Relaxed structures from a DFT study of Ti(N(CH3)2)2 adsorbed on N/Ti-terminated TiN(100)

They can include metastable forms and reference structures, such as a clean host or a free molecule. Learned potentials proposed many of the starting structures, and made any amorphous part.

A slab (C4H12N50Ti49), relaxed in rev-vdW-DF2 with the first 48 atoms held:
115
Lattice="10.7848 0 0 -4.148 9.9552 0 0 0 25" pbc="T T F"
N 0.01 0 6
Ti 2.084 0.415 6
N 4.158 0.83 6
Ti 6.232 1.244 6
N 8.306 1.659 6
Ti -0.405 2.074 6
N 1.669 2.489 6
Ti 3.743 2.904 6
N 5.817 3.318 6
Ti 7.891 3.733 6
N -0.82 4.148 6
Ti 1.254 4.563 6
N 3.328 4.978 6
Ti 5.402 5.392 6
N 7.476 5.807 6
Ti -1.234 6.222 6
N 0.84 6.637 6
Ti 2.914 7.052 6
N 4.988 7.466 6
Ti 7.062 7.881 6
N -1.649 8.296 6
Ti 0.425 8.711 6
N 2.499 9.126 6
Ti 4.573 9.54 6
Ti 0.01 0 8.115
N 2.084 0.415 8.115
Ti 4.158 0.83 8.115
N 6.232 1.244 8.115
Ti 8.306 1.659 8.115
N -0.405 2.074 8.115
Ti 1.669 2.489 8.115
N 3.743 2.904 8.115
Ti 5.817 3.318 8.115
N 7.891 3.733 8.115
Ti -0.82 4.148 8.115
N 1.254 4.563 8.115
Ti 3.328 4.978 8.115
N 5.402 5.392 8.115
Ti 7.476 5.807 8.115
N -1.234 6.222 8.115
Ti 0.84 6.637 8.115
N 2.914 7.052 8.115
Ti 4.988 7.466 8.115
N 7.062 7.881 8.115
Ti -1.649 8.296 8.115
N 0.425 8.711 8.115
Ti 2.499 9.126 8.115
N 4.573 9.54 8.115
N 0.011 0.002 10.241
Ti 2.086 0.389 10.231
N 4.158 0.829 10.239
Ti 6.232 1.244 10.212
N 8.306 1.66 10.239
Ti -0.407 2.099 10.231
N 1.668 2.487 10.241
Ti 3.737 2.905 10.211
N 5.818 3.318 10.238
Ti 7.911 3.75 10.229
N -0.819 4.152 10.249
Ti 1.227 4.575 10.232
N 3.325 4.975 10.238
Ti 5.411 5.396 10.217
N 7.478 5.807 10.248
N 0.837 6.637 10.248
Ti 2.905 7.048 10.217
N 4.991 7.469 10.238
Ti 7.089 7.869 10.232
N -1.65 8.293 10.248
Ti 0.405 8.694 10.229
N 2.498 9.126 10.238
Ti 4.579 9.539 10.211
Ti -1.234 6.222 10.313
Ti 10.776 0.009 12.23
Ti 4.172 0.838 12.23
Ti 8.292 1.651 12.23
Ti 1.688 2.479 12.231
Ti 5.807 3.301 12.226
Ti 3.34 4.966 12.226
Ti 4.976 7.478 12.226
Ti 2.509 9.143 12.226
Ti 7.39 5.787 12.295
Ti 0.926 6.657 12.295
N 2.083 0.434 12.396
N 6.232 1.244 12.388
N -0.404 2.055 12.396
N 3.745 2.904 12.383
N 7.871 3.714 12.355
Ti -0.802 4.068 12.358
N 1.278 4.554 12.355
N 5.392 5.388 12.396
N -1.234 6.222 12.367
N 2.924 7.056 12.396
N 7.038 7.89 12.355
Ti -1.667 8.376 12.358
N 0.445 8.73 12.355
N 4.571 9.54 12.383
Ti -1.235 6.222 14.243
N -0.838 4.239 14.681
N -1.632 8.206 14.68
H 7.908 3.703 14.912
H 1.251 4.522 14.911
H 7.063 7.924 14.91
H 0.407 8.741 14.912
H 3.402 0.151 15.071
H 9.06 2.337 15.071
H 0.707 2.821 15.075
H -3.176 9.624 15.075
C 8.897 3.416 15.293
C 0.445 3.881 15.294
C -2.916 8.564 15.293
C -0.583 9.028 15.293
H 8.897 3.518 16.396
H 0.407 3.978 16.397
H -2.877 8.467 16.396
H -0.583 8.926 16.396

A slab (C4H12N50Ti49), relaxed in rev-vdW-DF2 with the first 48 atoms held:
115
Lattice="10.7848 0 0 -4.148 9.9552 0 0 0 25" pbc="T T F"
N 0.01 0 6
Ti 2.084 0.415 6
N 4.158 0.83 6
Ti 6.232 1.244 6
N 8.306 1.659 6
Ti -0.405 2.074 6
N 1.669 2.489 6
Ti 3.743 2.904 6
N 5.817 3.318 6
Ti 7.891 3.733 6
N -0.82 4.148 6
Ti 1.254 4.563 6
N 3.328 4.978 6
Ti 5.402 5.392 6
N 7.476 5.807 6
Ti -1.234 6.222 6
N 0.84 6.637 6
Ti 2.914 7.052 6
N 4.988 7.466 6
Ti 7.062 7.881 6
N -1.649 8.296 6
Ti 0.425 8.711 6
N 2.499 9.126 6
Ti 4.573 9.54 6
Ti 0.01 0 8.115
N 2.084 0.415 8.115
Ti 4.158 0.83 8.115
N 6.232 1.244 8.115
Ti 8.306 1.659 8.115
N -0.405 2.074 8.115
Ti 1.669 2.489 8.115
N 3.743 2.904 8.115
Ti 5.817 3.318 8.115
N 7.891 3.733 8.115
Ti -0.82 4.148 8.115
N 1.254 4.563 8.115
Ti 3.328 4.978 8.115
N 5.402 5.392 8.115
Ti 7.476 5.807 8.115
N -1.234 6.222 8.115
Ti 0.84 6.637 8.115
N 2.914 7.052 8.115
Ti 4.988 7.466 8.115
N 7.062 7.881 8.115
Ti -1.649 8.296 8.115
N 0.425 8.711 8.115
Ti 2.499 9.126 8.115
N 4.573 9.54 8.115
N 0.011 0.004 10.238
Ti 2.08 0.42 10.211
N 4.158 0.83 10.239
Ti 6.239 1.269 10.229
N 8.305 1.661 10.248
Ti -0.426 2.095 10.232
N 1.671 2.49 10.241
Ti 3.767 2.911 10.231
N 5.82 3.32 10.249
N -0.823 4.146 10.249
Ti 1.23 4.555 10.231
N 3.327 4.976 10.241
Ti 5.424 5.372 10.232
N 7.477 5.805 10.248
Ti -1.242 6.197 10.229
N 0.839 6.636 10.239
Ti 2.917 7.046 10.211
N 4.986 7.463 10.238
Ti 7.061 7.872 10.217
N -1.648 8.295 10.238
Ti 0.425 8.711 10.212
N 2.498 9.127 10.238
Ti 4.573 9.55 10.217
Ti 7.891 3.733 10.313
Ti 4.156 0.814 12.23
Ti 1.685 2.475 12.231
Ti 3.312 4.991 12.231
Ti 0.842 6.653 12.23
Ti 4.972 7.473 12.226
Ti -1.637 8.312 12.225
Ti 2.486 9.11 12.226
Ti -4.122 9.949 12.226
Ti 8.32 1.571 12.295
Ti 7.462 5.895 12.295
N 2.084 0.413 12.383
N 6.222 1.219 12.355
N -0.388 2.055 12.355
N 3.725 2.897 12.396
Ti 5.736 3.304 12.358
N 7.891 3.733 12.367
Ti -0.739 4.163 12.358
N 1.272 4.569 12.396
N 5.385 5.411 12.355
N -1.224 6.248 12.355
N 2.913 7.054 12.383
N 7.062 7.892 12.396
N 0.425 8.711 12.388
N 4.573 9.529 12.396
Ti 7.892 3.732 14.243
N 5.908 3.337 14.68
N -0.91 4.131 14.681
H 6.189 1.247 14.909
H -0.374 2.092 14.914
H 5.374 5.376 14.913
H -1.193 6.22 14.908
H 4.488 1.794 15.073
H 0.99 3.244 15.073
H 4.008 4.225 15.073
H 0.509 5.675 15.072
C 5.549 2.053 15.293
C -0.089 3.082 15.295
C 5.087 4.387 15.294
C -0.551 5.415 15.292
H 5.645 2.09 16.396
H -0.191 3.083 16.398
H 5.19 4.386 16.397
H -0.648 5.378 16.395
